Relaxed structures from a DFT study of Mn on Ga's site at the threading screw (c-type) dislocation in GaN (P63mc)

They can include metastable forms and reference structures, such as a clean host or a free molecule. Learned potentials proposed many of the starting structures, and made any amorphous part.

The defect in the dipole's cell (Ga335MnN336, net moment 4 μB), relaxed in r2SCAN:
672
Lattice="17.5781 -19.2567 2.5678 20.6375 19.2567 -2.5087 0 0 10.3674" pbc="T T T"
N 15.38 13.303 -1.398
N 16.966 10.536 -1.342
N 23.313 10.563 -1.304
N 24.897 13.328 -1.292
N 20.139 10.552 -1.245
N 18.548 13.313 -1.193
N 21.723 13.324 -1.163
N 20.117 16.084 -0.951
N 23.294 16.093 -0.992
Ga 13.749 8.701 -0.92
Ga 26.52 8.73 -0.885
Ga 15.346 11.455 -0.805
Ga 15.343 5.951 -0.66
Ga 24.918 5.989 -0.674
Ga 16.94 8.704 -0.686
Ga 23.328 8.728 -0.666
Ga 24.925 11.476 -0.732
Ga 20.134 8.718 -0.599
Ga 18.536 11.46 -0.622
Ga 21.731 11.47 -0.598
Ga 16.935 14.208 -0.579
Ga 18.539 5.964 -0.51
Ga 21.73 5.979 -0.511
Ga 20.128 14.212 -0.463
Ga 23.322 14.222 -0.511
N 4.249 3.241 -0.252
Ga 16.951 3.213 -0.328
Ga 20.141 3.225 -0.278
Ga 23.32 3.244 -0.342
Ga 18.518 16.955 -0.244
Ga 21.705 16.964 -0.227
Ga 12.198 0.461 0.019
Ga 15.384 0.467 -0.009
Ga 18.567 0.47 0.004
Ga 21.739 0.483 0.013
Ga 24.886 0.515 -0.012
N 32.82 3.224 0.026
N 7.495 3.231 0.057
N 9.264 0.388 0.233
Ga 2.634 2.288 0.231
Ga 23.384 -2.263 0.381
Ga 5.829 2.287 0.352
Ga 34.463 2.261 0.391
N 28.26 -3.161 0.476
Ga 13.825 -2.284 0.481
N 9.052 5.952 0.5
N 31.229 5.962 0.49
Ga 26.568 -2.239 0.611
Ga 31.257 2.278 0.674
N 29.571 3.218 0.672
N 10.62 8.706 0.692
N 29.656 8.729 0.741
Ga 24.982 -5.015 0.78
N 8.949 -3.147 0.776
N 10.739 3.215 0.806
N 7.431 -5.926 0.92
Ga 12.244 -5.024 0.908
Ga 10.634 -2.244 0.937
Ga 9.05 2.386 0.871
Ga 7.394 5.033 0.871
Ga 32.875 5.021 0.869
N 28.062 5.967 0.939
N 12.221 5.946 0.969
N 13.792 8.698 1.035
Ga 10.651 -7.772 1.143
Ga 26.57 -7.778 1.076
N 31.377 -3.161 1.133
Ga 8.986 7.781 1.147
N 26.485 8.732 1.071
N 15.391 11.441 1.148
Ga 28.155 -4.993 1.179
N 24.9 11.496 1.223
N 5.815 -3.165 1.315
N 26.493 3.175 1.346
Ga 29.708 5.028 1.331
N 15.371 5.921 1.297
N 24.901 5.956 1.281
N 16.963 8.688 1.268
N 23.313 8.721 1.288
N 18.554 11.462 1.331
Ga 29.74 -7.786 1.441
Ga 9.064 -4.986 1.363
N 13.799 3.137 1.436
Ga 10.582 5.025 1.388
N 18.55 5.933 1.445
N 21.728 5.948 1.443
N 20.138 8.706 1.355
N 21.726 11.479 1.355
N 16.98 14.22 1.374
N 23.311 14.252 1.444
Ga 7.478 -7.771 1.5
N 34.522 -3.171 1.51
Ga 29.737 -2.197 1.525
Ga 12.163 7.788 1.533
N 20.14 14.235 1.49
N 16.971 3.166 1.629
N 23.33 3.184 1.615
Ga 28.113 7.805 1.551
Ga 13.756 10.537 1.642
Ga 31.327 -5.031 1.673
N 7.163 -0.372 1.662
N 28.256 0.364 1.714
N 20.151 3.179 1.678
Ga 26.523 10.566 1.717
N 18.552 16.992 1.708
N 21.716 17.001 1.727
Ga 5.877 -5.031 1.784
N 4.165 -0.39 1.805
Ga 26.526 5.057 1.821
Ga 15.346 7.783 1.836
Ga 24.929 7.811 1.85
Ga 15.37 13.256 1.834
Ga 7.397 -2.253 1.888
N 1.024 -0.409 1.852
N 32.87 -0.375 1.85
N 36.068 -0.412 1.918
N 15.413 0.394 1.947
Ga 28.129 2.303 1.853
Ga 13.75 5.028 1.866
Ga 16.95 10.527 1.888
Ga 23.334 10.56 1.926
Ga 24.93 13.318 1.936
N 29.547 -0.275 2.039
N 12.251 0.29 1.975
N 18.588 0.418 1.96
N 21.774 0.425 1.97
N 24.978 0.414 1.951
Ga 18.543 7.791 1.995
Ga 21.737 7.805 2
Ga 20.14 10.546 1.985
Ga 18.545 13.284 2.036
Ga 32.904 -2.296 2.135
Ga 12.229 2.219 2.053
Ga 16.948 5.042 2.096
Ga 23.335 5.06 2.085
Ga 21.735 13.301 2.066
Ga 4.25 -2.28 2.187
N 2.619 2.352 2.187
Ga 20.143 5.051 2.162
Ga 23.324 16.057 2.235
N 15.398 -16.03 2.31
N 18.611 -16.023 2.251
N 17.016 -2.338 2.277
N 20.209 -2.326 2.26
N 23.413 -2.322 2.34
Ga 8.806 0.344 2.307
Ga 15.379 2.288 2.316
Ga 24.938 2.315 2.283
N 5.805 2.381 2.301
Ga 20.131 16.04 2.277
N 13.837 -2.362 2.433
Ga 18.562 2.3 2.396
Ga 21.749 2.309 2.395
N 34.441 2.341 2.351
N 17 -13.291 2.506
N 20.212 -13.284 2.51
N 18.613 -5.072 2.484
N 21.812 -5.063 2.532
N 18.607 -10.55 2.607
N 17.01 -7.815 2.63
N 20.213 -7.807 2.616
N 15.419 -5.082 2.584
N 26.649 -2.341 2.588
Ga 2.602 0.462 2.588
Ga 5.718 0.475 2.583
N 13.789 -13.293 2.661
N 23.425 -13.288 2.69
N 15.402 -10.555 2.687
N 21.815 -10.545 2.683
N 25.011 -5.049 2.736
Ga 17.005 -0.454 2.698
Ga 20.182 -0.445 2.701
Ga 23.371 -0.432 2.728
Ga 26.576 -0.43 2.745
Ga 34.482 0.438 2.683
Ga 31.367 0.539 2.684
Ga 37.656 0.451 2.665
N 31.231 2.42 2.66
Ga 17.017 -16.976 2.802
N 13.812 -7.818 2.797
N 23.414 -7.799 2.753
Ga 13.845 -0.46 2.751
N 8.964 2.271 2.826
N 7.423 5.062 2.824
N 32.847 5.07 2.825
N 12.199 -10.541 2.916
N 25.017 -10.548 2.914
N 12.233 -5.092 2.861
N 10.68 -2.422 2.897
N 26.603 -7.795 3.033
Ga 18.616 -3.202 2.977
Ga 21.803 -3.189 3.012
Ga 4.202 3.213 2.975
Ga 15.417 -14.23 3.13
Ga 18.607 -14.222 3.061
Ga 21.794 -14.219 3.146
N 10.61 -7.773 3.101
N 28.204 -5.06 3.138
Ga 15.444 -3.212 3.066
Ga 10.717 -0.535 3.106
N 9.032 7.769 3.105
Ga 17.016 -11.474 3.239
Ga 20.202 -11.466 3.239
Ga 17.028 -5.963 3.203
Ga 20.209 -5.952 3.181
Ga 25.003 -3.166 3.185
Ga 32.873 3.19 3.249
Ga 15.43 -8.723 3.343
Ga 18.614 -8.714 3.256
Ga 21.798 -8.706 3.321
Ga 23.393 -5.941 3.308
N 9.011 -4.993 3.324
Ga 7.378 3.181 3.269
N 29.633 5.032 3.291
Ga 13.828 -11.473 3.393
Ga 23.385 -11.466 3.4
N 29.786 -7.797 3.397
Ga 13.854 -5.976 3.384
Ga 12.303 -3.242 3.364
N 10.627 4.972 3.35
Ga 24.976 -8.709 3.535
N 7.434 -7.756 3.457
N 29.932 -2.481 3.469
N 12.204 7.754 3.492
N 28.068 7.795 3.508
Ga 12.239 -8.707 3.573
Ga 26.56 -5.948 3.601
N 31.418 -5.087 3.623
N 13.79 10.53 3.598
Ga 10.65 -11.468 3.688
Ga 10.656 -5.936 3.727
N 5.846 -4.981 3.742
Ga 28.196 -3.233 3.703
Ga 8.979 5.928 3.724
Ga 31.29 5.944 3.714
N 26.489 10.563 3.673
N 7.431 -2.172 3.847
N 27.965 2.263 3.807
N 13.795 4.987 3.824
N 26.461 5.044 3.775
N 15.376 7.764 3.792
N 24.896 7.803 3.804
N 16.966 10.535 3.842
N 15.379 13.301 3.787
Ga 9.064 -8.696 3.904
Ga 28.151 -8.711 3.865
Ga 29.643 3.211 3.903
N 18.552 7.78 3.948
Ga 10.573 8.702 3.919
N 20.141 10.55 3.939
N 23.314 10.562 3.88
N 24.898 13.328 3.892
Ga 29.751 -5.966 4.026
Ga 9.08 -3.166 3.98
N 12.242 2.177 3.997
Ga 10.565 3.139 3.998
N 16.966 5.012 4.05
N 23.304 5.04 4.038
N 21.725 7.794 3.953
Ga 29.703 8.718 3.969
N 18.552 13.306 3.99
N 21.724 13.322 4.021
Ga 7.479 -5.931 4.147
N 32.996 -2.278 4.08
N 4.257 -2.233 4.142
Ga 29.729 -0.705 4.124
N 20.138 5.027 4.115
N 24.872 2.284 4.234
Ga 12.153 5.933 4.196
Ga 28.106 5.972 4.167
N 20.122 16.081 4.233
N 23.296 16.092 4.192
N 15.382 2.247 4.27
N 18.557 2.265 4.35
N 21.725 2.276 4.349
Ga 13.749 8.701 4.263
Ga 26.521 8.728 4.299
Ga 31.395 -3.305 4.386
Ga 15.345 11.454 4.379
Ga 5.897 -3.176 4.54
N 2.647 0.502 4.54
N 5.85 0.536 4.516
Ga 15.343 5.95 4.523
Ga 24.919 5.988 4.51
Ga 16.94 8.703 4.498
Ga 23.328 8.728 4.517
Ga 24.926 11.476 4.452
N 31.323 0.375 4.634
N 34.503 0.479 4.632
N 37.677 0.491 4.618
Ga 26.502 3.258 4.572
Ga 20.135 8.716 4.585
Ga 18.538 11.456 4.562
Ga 21.732 11.469 4.585
Ga 16.94 14.199 4.606
Ga 34.529 -3.238 4.737
N 13.776 -0.509 4.708
N 16.976 -0.491 4.653
N 20.157 -0.483 4.655
N 23.312 -0.478 4.68
N 26.395 -0.479 4.701
Ga 13.742 3.2 4.659
Ga 18.539 5.964 4.674
Ga 21.731 5.978 4.672
Ga 20.129 14.211 4.72
Ga 23.323 14.221 4.673
N 17.005 -16.918 4.76
Ga 23.322 3.244 4.841
N 18.6 -3.228 4.932
Ga 7.507 -0.403 4.901
Ga 28.001 0.514 4.911
N 4.248 3.241 4.932
Ga 16.951 3.213 4.856
Ga 20.141 3.225 4.906
Ga 18.521 16.954 4.936
N 18.604 -14.175 5.015
N 15.393 -3.234 5.022
N 21.806 -3.222 4.969
Ga 4.26 -0.449 5.038
Ga 21.707 16.964 4.957
N 15.403 -14.185 5.086
N 21.802 -14.165 5.1
N 20.214 -5.964 5.135
N 25.018 -3.214 5.146
Ga 1.06 -0.462 5.08
Ga 32.917 -0.534 5.078
Ga 36.091 -0.477 5.144
N 10.465 -0.406 5.086
N 17.006 -11.445 5.193
N 20.209 -11.438 5.193
N 18.61 -8.705 5.21
N 17.006 -5.969 5.158
Ga 12.197 0.461 5.203
Ga 15.384 0.467 5.175
Ga 18.566 0.47 5.188
Ga 21.735 0.483 5.197
Ga 24.876 0.516 5.173
N 7.495 3.231 5.241
N 32.785 3.181 5.216
N 13.803 -11.449 5.349
N 15.405 -8.709 5.298
N 21.817 -8.703 5.276
N 13.797 -5.966 5.341
N 23.422 -5.961 5.265
N 12.168 -3.208 5.327
N 23.412 -11.447 5.355
N 9.264 0.389 5.417
Ga 2.632 2.288 5.415
Ga 15.415 -16.065 5.537
Ga 18.601 -16.052 5.479
N 12.199 -8.705 5.53
N 25.019 -8.714 5.492
Ga 17.007 -2.285 5.506
Ga 20.194 -2.279 5.488
Ga 5.828 2.287 5.535
N 10.607 -11.467 5.646
N 26.624 -5.952 5.561
Ga 23.382 -2.263 5.564
Ga 34.452 2.249 5.575
Ga 17.011 -13.306 5.734
Ga 20.194 -13.296 5.739
N 10.592 -5.937 5.687
Ga 18.611 -5.036 5.713
N 28.25 -3.165 5.66
Ga 13.825 -2.284 5.665
N 9.052 5.953 5.684
N 31.227 5.956 5.671
Ga 18.607 -10.546 5.837
N 28.199 -8.724 5.823
Ga 20.205 -7.788 5.846
Ga 15.426 -5.04 5.814
Ga 21.799 -5.028 5.761
Ga 26.564 -2.236 5.795
Ga 31.244 2.145 5.844
Ga 13.832 -13.307 5.891
Ga 23.378 -13.3 5.916
Ga 15.423 -10.551 5.917
Ga 21.794 -10.542 5.912
N 9.021 -8.702 5.861
Ga 17.018 -7.794 5.861
N 29.608 3.178 5.86
N 10.62 8.708 5.876
N 29.657 8.726 5.925
Ga 13.833 -7.794 6.027
Ga 23.392 -7.784 5.982
N 29.792 -5.95 5.984
Ga 24.981 -5.015 5.963
N 8.949 -3.147 5.959
N 10.739 3.215 5.989
Ga 32.861 4.996 6.044
Ga 24.98 -10.55 6.141
Ga 12.238 -10.548 6.143
N 7.431 -5.927 6.104
Ga 12.244 -5.025 6.092
Ga 10.634 -2.244 6.121
Ga 9.05 2.386 6.054
Ga 7.394 5.033 6.054
N 28.068 5.955 6.121
N 12.221 5.947 6.153
N 13.792 8.7 6.219
Ga 10.651 -7.772 6.327
Ga 26.57 -7.778 6.26
N 31.381 -3.162 6.319
Ga 8.986 7.782 6.33
N 26.488 8.728 6.254
N 15.39 11.446 6.332
Ga 28.153 -4.992 6.365
N 24.901 11.495 6.407
Ga 9.064 -4.986 6.547
N 5.816 -3.165 6.498
N 26.491 3.179 6.528
Ga 29.715 5.006 6.51
N 15.37 5.922 6.48
N 24.901 5.957 6.465
N 16.963 8.689 6.452
N 20.137 8.707 6.538
N 23.313 8.721 6.471
N 18.553 11.465 6.516
N 21.726 11.48 6.539
Ga 29.74 -7.786 6.624
N 13.799 3.138 6.62
Ga 10.582 5.026 6.572
N 18.55 5.934 6.629
N 21.728 5.949 6.627
N 16.976 14.227 6.56
N 23.31 14.252 6.628
Ga 7.478 -7.772 6.683
N 34.534 -3.19 6.694
Ga 29.743 -2.18 6.698
Ga 12.163 7.789 6.717
Ga 28.116 7.797 6.733
N 20.139 14.236 6.674
N 7.164 -0.372 6.846
N 16.97 3.166 6.813
N 23.329 3.185 6.798
Ga 13.756 10.54 6.826
Ga 31.326 -5.029 6.858
N 28.203 0.364 6.888
N 20.151 3.18 6.862
Ga 26.524 10.563 6.901
N 18.549 16.994 6.891
N 21.715 17.002 6.911
Ga 5.878 -5.032 6.968
N 1.031 -0.41 7.036
N 4.168 -0.39 6.988
N 32.938 -0.423 7.026
Ga 28.118 2.295 7.037
Ga 13.75 5.028 7.05
Ga 26.527 5.057 7.005
Ga 15.345 7.784 7.02
Ga 24.929 7.811 7.034
Ga 15.366 13.263 7.017
Ga 7.398 -2.253 7.072
N 36.087 -0.413 7.101
N 15.413 0.394 7.131
N 18.587 0.418 7.144
N 24.966 0.417 7.136
Ga 16.949 10.53 7.072
Ga 23.334 10.56 7.11
Ga 24.93 13.317 7.119
N 29.521 -0.22 7.191
N 12.251 0.29 7.158
N 21.77 0.426 7.154
Ga 12.229 2.219 7.236
Ga 18.543 7.792 7.179
Ga 21.737 7.805 7.184
Ga 20.139 10.547 7.169
Ga 18.542 13.288 7.22
Ga 32.922 -2.307 7.323
Ga 16.948 5.042 7.279
Ga 20.143 5.052 7.345
Ga 23.335 5.061 7.269
Ga 21.734 13.302 7.25
N 18.608 -16.024 7.435
Ga 4.251 -2.28 7.37
N 20.207 -2.327 7.444
N 2.619 2.352 7.371
Ga 23.323 16.057 7.419
N 15.39 -16.036 7.495
N 17.016 -2.338 7.461
N 23.411 -2.321 7.523
Ga 8.807 0.344 7.491
Ga 15.379 2.288 7.5
Ga 24.935 2.317 7.467
N 34.431 2.337 7.537
N 5.805 2.381 7.485
Ga 20.128 16.041 7.46
N 13.837 -2.363 7.616
Ga 18.561 2.3 7.579
Ga 21.748 2.31 7.579
N 16.997 -13.294 7.69
N 20.211 -13.285 7.694
N 18.613 -5.073 7.668
N 21.812 -5.063 7.716
N 13.781 -13.305 7.848
N 18.606 -10.551 7.791
N 17.009 -7.816 7.814
N 20.212 -7.808 7.799
N 15.418 -5.083 7.768
N 26.642 -2.336 7.774
Ga 2.605 0.462 7.772
Ga 5.719 0.475 7.767
Ga 37.664 0.451 7.849
N 23.425 -13.287 7.873
N 15.399 -10.56 7.871
N 21.815 -10.545 7.866
N 23.414 -7.799 7.937
N 25.011 -5.048 7.919
Ga 13.845 -0.46 7.935
Ga 17.004 -0.454 7.882
Ga 20.18 -0.445 7.885
Ga 23.365 -0.431 7.912
Ga 26.563 -0.426 7.929
Ga 34.489 0.424 7.862
Mn 31.436 0.579 7.88
N 31.173 2.414 7.931
Ga 17.013 -16.977 7.987
N 13.811 -7.82 7.981
N 12.232 -5.093 8.044
N 8.965 2.271 8.01
N 7.423 5.062 8.008
N 32.839 5.069 8
N 12.198 -10.544 8.099
N 25.017 -10.547 8.098
N 10.68 -2.423 8.081
Ga 18.606 -14.223 8.244
N 26.604 -7.792 8.217
Ga 15.443 -3.212 8.249
Ga 18.615 -3.203 8.16
Ga 21.802 -3.19 8.196
Ga 4.202 3.213 8.158
Ga 15.414 -14.235 8.315
Ga 21.793 -14.219 8.33
N 10.61 -7.775 8.285
N 28.205 -5.049 8.325
Ga 10.717 -0.536 8.29
N 9.033 7.769 8.289
Ga 17.014 -11.476 8.423
Ga 20.202 -11.466 8.423
Ga 18.613 -8.715 8.44
Ga 17.027 -5.964 8.387
Ga 20.209 -5.952 8.364
Ga 25.001 -3.165 8.368
Ga 32.865 3.195 8.437
Ga 15.429 -8.726 8.527
Ga 21.798 -8.706 8.505
Ga 23.393 -5.941 8.492
N 9.011 -4.993 8.508
Ga 12.302 -3.242 8.547
Ga 7.378 3.181 8.453
N 10.627 4.973 8.534
N 29.624 5.04 8.471
Ga 13.824 -11.481 8.576
Ga 23.385 -11.465 8.584
N 7.435 -7.757 8.641
N 29.786 -7.793 8.581
Ga 13.853 -5.978 8.568
N 29.928 -2.446 8.643
Ga 24.977 -8.707 8.718
N 12.204 7.754 8.675
N 28.066 7.798 8.69
Ga 12.239 -8.71 8.757
Ga 26.562 -5.943 8.785
N 31.414 -5.074 8.808
N 13.791 10.531 8.782
Ga 10.65 -11.475 8.873
Ga 10.656 -5.937 8.911
N 5.846 -4.982 8.926
Ga 28.199 -3.216 8.882
Ga 8.98 5.928 8.908
Ga 31.284 5.943 8.897
N 26.488 10.565 8.856
Ga 28.151 -8.709 9.049
N 7.43 -2.172 9.031
N 27.95 2.258 8.991
N 13.795 4.987 9.007
N 26.459 5.045 8.96
N 15.376 7.765 8.976
N 24.895 7.804 8.988
Ga 9.064 -8.699 9.088
Ga 29.612 3.223 9.096
N 18.552 7.78 9.132
N 21.725 7.795 9.137
Ga 10.573 8.702 9.103
Ga 29.75 -5.962 9.21
Ga 9.08 -3.167 9.164
Ga 29.749 -0.636 9.222
N 12.242 2.177 9.181
Ga 10.565 3.139 9.182
N 16.966 5.012 9.234
N 23.303 5.04 9.222
Ga 29.702 8.719 9.151
Ga 7.479 -5.932 9.331
N 32.986 -2.259 9.28
N 4.256 -2.233 9.326
N 20.138 5.027 9.299
N 24.869 2.283 9.418
Ga 12.154 5.934 9.38
Ga 28.102 5.977 9.351
N 15.382 2.247 9.453
N 18.557 2.265 9.534
N 21.725 2.275 9.532
Ga 31.383 -3.288 9.565
Ga 5.897 -3.177 9.723
N 2.647 0.502 9.725
N 5.85 0.536 9.699
N 16.977 -0.491 9.837
N 20.159 -0.483 9.839
N 31.334 0.509 9.805
N 34.505 0.486 9.822
N 37.677 0.492 9.804
Ga 13.742 3.2 9.842
Ga 26.497 3.256 9.757
N 17.003 -16.917 9.944
Ga 34.523 -3.227 9.922
N 13.777 -0.509 9.891
N 23.319 -0.478 9.865
N 26.417 -0.474 9.891
N 18.601 -3.228 10.116
Ga 7.507 -0.404 10.085
Ga 28.022 0.518 10.107
N 18.603 -14.175 10.199
N 15.394 -3.234 10.206
N 21.807 -3.221 10.153
Ga 32.902 -0.487 10.246
Ga 4.26 -0.449 10.222
N 15.401 -14.186 10.27
N 21.802 -14.165 10.283
N 17.006 -5.969 10.341
N 20.214 -5.964 10.319
N 25.021 -3.214 10.329
Ga 1.06 -0.462 10.265
Ga 36.091 -0.477 10.327
N 10.465 -0.406 10.27
N 17.005 -11.446 10.377
N 20.209 -11.438 10.376
N 18.61 -8.705 10.393
N 23.423 -5.961 10.449
N 13.802 -11.45 10.531
N 23.412 -11.446 10.538
N 15.404 -8.709 10.481
N 21.817 -8.703 10.459
N 13.797 -5.966 10.524
N 12.168 -3.208 10.511
Ga 15.41 -16.067 10.719
Ga 18.6 -16.051 10.663
N 12.199 -8.706 10.714
N 25.019 -8.713 10.675
N 26.625 -5.951 10.744
Ga 17.008 -2.285 10.69
Ga 20.195 -2.279 10.671
N 10.607 -11.467 10.83
Ga 17.009 -13.306 10.918
Ga 20.194 -13.296 10.923
N 10.592 -5.937 10.871
Ga 18.611 -5.036 10.897
Ga 21.799 -5.028 10.944
Ga 18.607 -10.546 11.02
N 9.021 -8.701 11.044
N 28.2 -8.724 11.006
Ga 17.018 -7.794 11.044
Ga 20.205 -7.788 11.029
Ga 15.426 -5.04 10.998
Ga 13.827 -13.309 11.07
Ga 23.378 -13.3 11.099
Ga 15.422 -10.552 11.1
Ga 21.794 -10.542 11.095
Ga 13.833 -7.794 11.211
Ga 23.392 -7.784 11.165
N 29.794 -5.95 11.167
Ga 24.98 -10.55 11.325
Ga 12.238 -10.549 11.326
